Relaxed structures: Fd-3m LuIr2(110) on R-3m CaCN2(01-12)

1 cell of LuIr2(110) on 2 of CaCN2(01-12), with [1-10] along [01-1-1]; the film is strained by +2.4% and −1.3% in the plane and +0.0% along its normal. The learned potential PET-MAD placed the film on the substrate, for up to three pairs of terminations. DFT then relaxed up to 6 Å on each side of the interface, with the rest of the substrate held and the rest of the film rigid, and the same atoms of each slab alone.

The interface (14 C, 14 Ca, 20 Ir, 10 Lu and 28 N atoms), relaxed in r2SCAN+rVV10:
86
Lattice="0 5.3789 0 -7.3338 0 0 0 0 44.8" pbc="T T F"
N -5.499 1.681 6.585
N -1.832 1.681 6.585
C -5.498 0.521 6.949
C -1.831 0.521 6.949
Ca -7.33 3.148 7.027
Ca -3.663 3.148 7.027
N -5.497 4.724 7.34
N -1.83 4.724 7.34
N -3.667 2.965 9.427
N 0 2.965 9.427
Ca -5.499 4.524 9.846
Ca -1.832 4.524 9.846
C -3.667 1.831 9.887
C 0 1.831 9.887
N -3.666 0.696 10.349
N 0.001 0.696 10.349
N -5.5 4.2 12.307
N -1.833 4.2 12.307
Ca -3.667 0.379 12.791
Ca 0 0.379 12.791
C -5.5 3.069 12.791
C -1.833 3.069 12.791
N -5.5 1.938 13.275
N -1.833 1.938 13.275
N -3.667 0.071 15.226
N 0 0.071 15.226
Ca -5.5 1.629 15.71
Ca -1.833 1.629 15.71
C -3.667 4.319 15.71
C 0 4.319 15.71
N -3.667 3.188 16.194
N 0 3.188 16.194
N -5.5 1.321 18.145
N -1.833 1.321 18.145
C -5.5 0.19 18.63
C -1.833 0.19 18.63
Ca -3.667 2.879 18.63
Ca 0 2.879 18.63
N -5.5 4.438 19.114
N -1.833 4.438 19.114
N -7.327 2.586 21.068
N -3.676 2.609 21.083
C -3.649 1.448 21.485
C -0.022 1.454 21.547
Ca -5.523 4.188 21.498
Ca -1.813 4.103 21.606
N -3.625 0.289 21.883
N -0.048 0.326 22.026
N -5.551 4.013 23.892
Ca -3.65 0.09 24.29
C -5.457 2.857 24.252
N -1.813 3.947 24.284
Ca -7.329 0.195 24.538
N -5.368 1.673 24.585
N -1.937 1.558 24.909
C -1.887 2.825 24.903
Ir -1.769 4.09 26.553
Ir -5.257 1.375 26.655
Lu -2.393 1.457 27.18
Lu -4.433 4.188 27.805
Ir -7.171 0.107 27.875
Ir -7.165 2.824 27.95
Ir -1.729 4.175 29.136
Ir -5.352 1.469 29.205
Lu -0.874 1.481 30.321
Lu -6.329 4.166 30.434
Ir -3.554 0.12 30.482
Ir -3.599 2.851 30.472
Ir -5.362 1.46 31.826
Ir -1.707 4.146 31.777
Ir -7.212 0.11 33.065
Lu -2.636 1.457 33.065
Ir -7.211 2.801 33.064
Lu -4.455 4.146 33.066
Ir -5.375 1.455 34.392
Ir -1.709 4.144 34.397
Ir -3.546 0.11 35.629
Lu -0.758 1.452 35.595
Ir -3.542 2.8 35.632
Lu -6.336 4.144 35.594
Ir -5.28 1.458 37.107
Ir -1.806 4.145 37.113
Ir -7.21 0.11 38.027
Ir -7.211 2.796 38.032
Lu -2.517 1.459 38.12
Lu -4.579 4.145 38.119

The strained slab of Fd-3m LuIr2(110) alone (20 Ir and 10 Lu atoms), relaxed in r2SCAN+rVV10:
30
Lattice="0 5.3789 0 -7.3338 0 0 0 0 25.6" pbc="T T F"
Ir -5.177 1.458 7.083
Ir -1.901 4.149 7.085
Lu -2.552 1.459 8.062
Lu -4.526 4.148 8.061
Ir -7.206 0.115 8.249
Ir -7.207 2.804 8.249
Ir -5.365 1.461 9.588
Ir -1.712 4.148 9.591
Lu -0.774 1.46 10.782
Lu -6.303 4.15 10.782
Ir -3.538 0.117 10.867
Ir -3.54 2.806 10.867
Ir -5.377 1.459 12.197
Ir -1.702 4.15 12.2
Ir -7.206 0.114 13.472
Lu -2.63 1.461 13.472
Ir -7.205 2.806 13.471
Lu -4.449 4.15 13.473
Ir -5.369 1.459 14.799
Ir -1.703 4.149 14.804
Ir -3.539 0.114 16.036
Lu -0.751 1.457 16.002
Ir -3.535 2.805 16.04
Lu -6.33 4.148 16.001
Ir -5.273 1.462 17.514
Ir -1.8 4.149 17.52
Ir -7.204 0.114 18.434
Ir -7.204 2.801 18.439
Lu -2.51 1.463 18.527
Lu -4.573 4.15 18.527

The interface (14 C, 14 Ca, 20 Ir, 10 Lu and 28 N atoms), relaxed in r2SCAN+rVV10:
86
Lattice="0 5.3789 0 -7.3338 0 0 0 0 46.08" pbc="T T F"
N -5.499 1.681 6.634
N -1.832 1.681 6.634
C -5.498 0.521 6.999
C -1.831 0.521 6.999
Ca -7.33 3.148 7.076
Ca -3.663 3.148 7.076
N -5.497 4.724 7.389
N -1.83 4.724 7.389
N -3.667 2.965 9.476
N 0 2.965 9.476
C -3.667 1.831 9.937
C 0 1.831 9.937
Ca -5.499 4.524 9.896
Ca -1.832 4.524 9.896
N -3.666 0.696 10.398
N 0.001 0.696 10.398
N -5.5 4.2 12.356
N -1.833 4.2 12.356
Ca -3.667 0.379 12.84
Ca 0 0.379 12.84
C -5.5 3.069 12.84
C -1.833 3.069 12.84
N -5.5 1.938 13.325
N -1.833 1.938 13.325
N -3.667 0.071 15.276
N 0 0.071 15.276
Ca -5.5 1.629 15.76
Ca -1.833 1.629 15.76
C -3.667 4.319 15.76
C 0 4.319 15.76
N -3.667 3.188 16.244
N 0 3.188 16.244
N -5.5 1.321 18.195
N -1.833 1.321 18.195
C -5.5 0.19 18.679
C -1.833 0.19 18.679
Ca -3.667 2.879 18.679
Ca 0 2.879 18.679
N -5.5 4.438 19.163
N -1.833 4.438 19.163
N -3.639 2.559 21.117
N -0.021 2.601 21.118
C -7.313 1.454 21.547
C -3.686 1.446 21.639
Ca -5.469 4.099 21.604
Ca -1.857 4.201 21.559
N -7.268 0.302 21.974
N -3.732 0.334 22.158
N -1.83 3.924 23.951
N -5.466 3.763 24.068
C -1.782 2.749 24.26
Ca -7.28 0.019 24.355
N -1.723 1.548 24.533
C -5.525 2.675 24.627
Ca -3.65 0.011 24.698
N -5.59 1.577 25.19
Ir -1.561 1.307 26.634
Lu -6.177 1.498 27.48
Lu -0.945 4.212 27.835
Ir -3.58 0.152 27.898
Ir -3.551 2.867 27.895
Ir -5.497 4.186 28.922
Ir -1.791 1.521 29.164
Lu -4.568 1.5 30.344
Ir -7.276 0.131 30.392
Ir -7.29 2.838 30.396
Lu -2.731 4.18 30.413
Ir -5.401 4.172 31.627
Ir -1.768 1.456 31.701
Ir -3.607 0.128 32.989
Lu -6.364 1.475 32.99
Ir -3.606 2.82 32.989
Lu -0.85 4.164 32.991
Ir -1.743 1.472 34.251
Ir -5.435 4.163 34.337
Ir -7.271 0.118 35.597
Lu -4.55 1.471 35.582
Ir -7.268 2.829 35.599
Lu -2.709 4.162 35.589
Ir -1.811 1.479 36.807
Ir -5.54 4.159 37.117
Ir -3.607 0.129 38.053
Ir -3.618 2.802 38.059
Lu -6.348 1.467 38.21
Lu -1.03 4.155 38.341
Ir -1.606 1.465 39.323

The strained slab of Fd-3m LuIr2(110) alone (20 Ir and 10 Lu atoms), relaxed in r2SCAN+rVV10:
30
Lattice="0 5.3789 0 -7.3338 0 0 0 0 25.92" pbc="T T F"
Ir -1.429 1.418 6.614
Lu -0.905 4.108 7.646
Lu -6.249 1.418 7.815
Ir -3.487 0.081 7.876
Ir -3.488 2.755 7.877
Ir -5.386 4.108 8.934
Ir -1.677 1.418 9.13
Lu -2.599 4.11 10.349
Ir -7.174 0.062 10.377
Lu -4.401 1.42 10.357
Ir -7.175 2.779 10.376
Ir -5.3 4.109 11.626
Ir -1.694 1.421 11.659
Ir -3.498 0.074 12.977
Lu -6.255 1.42 12.977
Ir -3.497 2.765 12.976
Lu -0.741 4.109 12.978
Ir -1.633 1.417 14.238
Ir -5.325 4.109 14.324
Ir -7.162 0.063 15.584
Lu -4.441 1.416 15.569
Ir -7.159 2.774 15.586
Lu -2.599 4.107 15.576
Ir -1.702 1.425 16.794
Ir -5.431 4.105 17.104
Ir -3.498 0.074 18.04
Ir -3.508 2.747 18.046
Lu -6.239 1.413 18.197
Lu -0.921 4.1 18.328
Ir -1.497 1.41 19.31

The interface (14 C, 14 Ca, 20 Ir, 10 Lu and 28 N atoms), relaxed in r2SCAN+rVV10:
86
Lattice="0 5.3789 0 -7.3338 0 0 0 0 46.08" pbc="T T F"
N -5.499 1.681 6.958
N -1.832 1.681 6.958
C -5.498 0.521 7.322
C -1.831 0.521 7.322
Ca -7.33 3.148 7.399
Ca -3.663 3.148 7.399
N -5.497 4.724 7.712
N -1.83 4.724 7.712
N -3.667 2.965 9.8
N 0 2.965 9.8
Ca -5.499 4.524 10.219
Ca -1.832 4.524 10.219
C -3.667 1.831 10.26
C 0 1.831 10.26
N -3.666 0.696 10.722
N 0.001 0.696 10.722
N -5.5 4.2 12.68
N -1.833 4.2 12.68
Ca -3.667 0.379 13.164
Ca 0 0.379 13.164
C -5.5 3.069 13.164
C -1.833 3.069 13.164
N -5.5 1.938 13.648
N -1.833 1.938 13.648
N -3.667 0.071 15.599
N 0 0.071 15.599
Ca -5.5 1.629 16.083
Ca -1.833 1.629 16.083
C -3.667 4.319 16.083
C 0 4.319 16.083
N -3.667 3.188 16.567
N 0 3.188 16.567
N -5.5 1.321 18.518
N -1.833 1.321 18.518
C -5.5 0.19 19.002
C -1.833 0.19 19.002
Ca -3.667 2.879 19.002
Ca 0 2.879 19.002
N -5.5 4.438 19.487
N -1.833 4.438 19.487
N -3.665 2.611 21.448
N -0.004 2.572 21.466
C -0.07 1.437 21.946
C -3.596 1.466 21.891
Ca -1.818 4.126 21.872
Ca -5.512 4.239 21.892
N -3.531 0.326 22.334
N -0.13 0.31 22.419
N -5.417 4.121 24.231
C -5.48 2.896 24.347
N -5.543 1.694 24.411
Ca -3.771 0.281 24.805
Ca -7.118 0.147 25.037
N -1.811 4.083 25.347
C -1.783 2.858 25.464
N -1.66 1.655 25.714
Lu -2.283 0.087 27.621
Ir -4.999 1.425 27.609
Lu -0.376 2.72 27.633
Ir -5.007 4.12 27.589
Ir -6.917 0.063 28.614
Ir -3.189 2.785 28.739
Lu -4.143 0.084 30.097
Ir -1.354 1.43 30.07
Lu -5.907 2.776 30.136
Ir -1.353 4.114 30.089
Ir -6.795 0.088 31.272
Ir -3.218 2.768 31.326
Lu -2.269 0.085 32.669
Ir -5.026 1.428 32.667
Lu -0.45 2.775 32.668
Ir -5.025 4.119 32.667
Ir -6.86 0.085 33.979
Ir -3.191 2.773 33.978
Lu -4.106 0.083 35.344
Ir -1.358 1.431 35.299
Lu -5.95 2.771 35.346
Ir -1.358 4.12 35.302
Ir -6.835 0.084 36.575
Ir -3.215 2.775 36.572
Ir -5.016 1.421 37.903
Ir -5.03 4.111 37.901
Lu -2.353 0.071 38.126
Lu -0.368 2.764 38.121
Ir -7.069 0.08 39.088
Ir -2.97 2.759 39.086

The strained slab of Fd-3m LuIr2(110) alone (20 Ir and 10 Lu atoms), relaxed in r2SCAN+rVV10:
30
Lattice="0 5.3789 0 -7.3338 0 0 0 0 25.6" pbc="T T F"
Ir -4.92 1.338 7.095
Lu -0.239 2.683 7.096
Ir -4.921 4.027 7.093
Lu -2.267 5.373 7.097
Ir -3.009 2.683 8.099
Ir -6.83 5.373 8.099
Ir -1.252 1.34 9.546
Ir -1.254 4.03 9.546
Lu -5.785 2.684 9.567
Lu -4.055 5.373 9.567
Ir -3.14 2.683 10.744
Ir -6.7 5.373 10.745
Ir -4.92 1.338 12.12
Lu -0.344 2.685 12.12
Ir -4.919 4.029 12.12
Lu -2.163 5.374 12.121
Ir -3.085 2.683 13.431
Ir -6.754 5.374 13.431
Ir -1.252 1.341 14.752
Lu -5.844 2.681 14.798
Ir -1.252 4.03 14.755
Lu -4 5.372 14.796
Ir -3.109 2.685 16.025
Ir -6.729 5.373 16.028
Ir -4.91 1.331 17.356
Ir -4.925 4.021 17.354
Lu -0.262 2.674 17.574
Lu -2.247 5.36 17.579
Ir -2.864 2.67 18.539
Ir -6.963 5.369 18.54
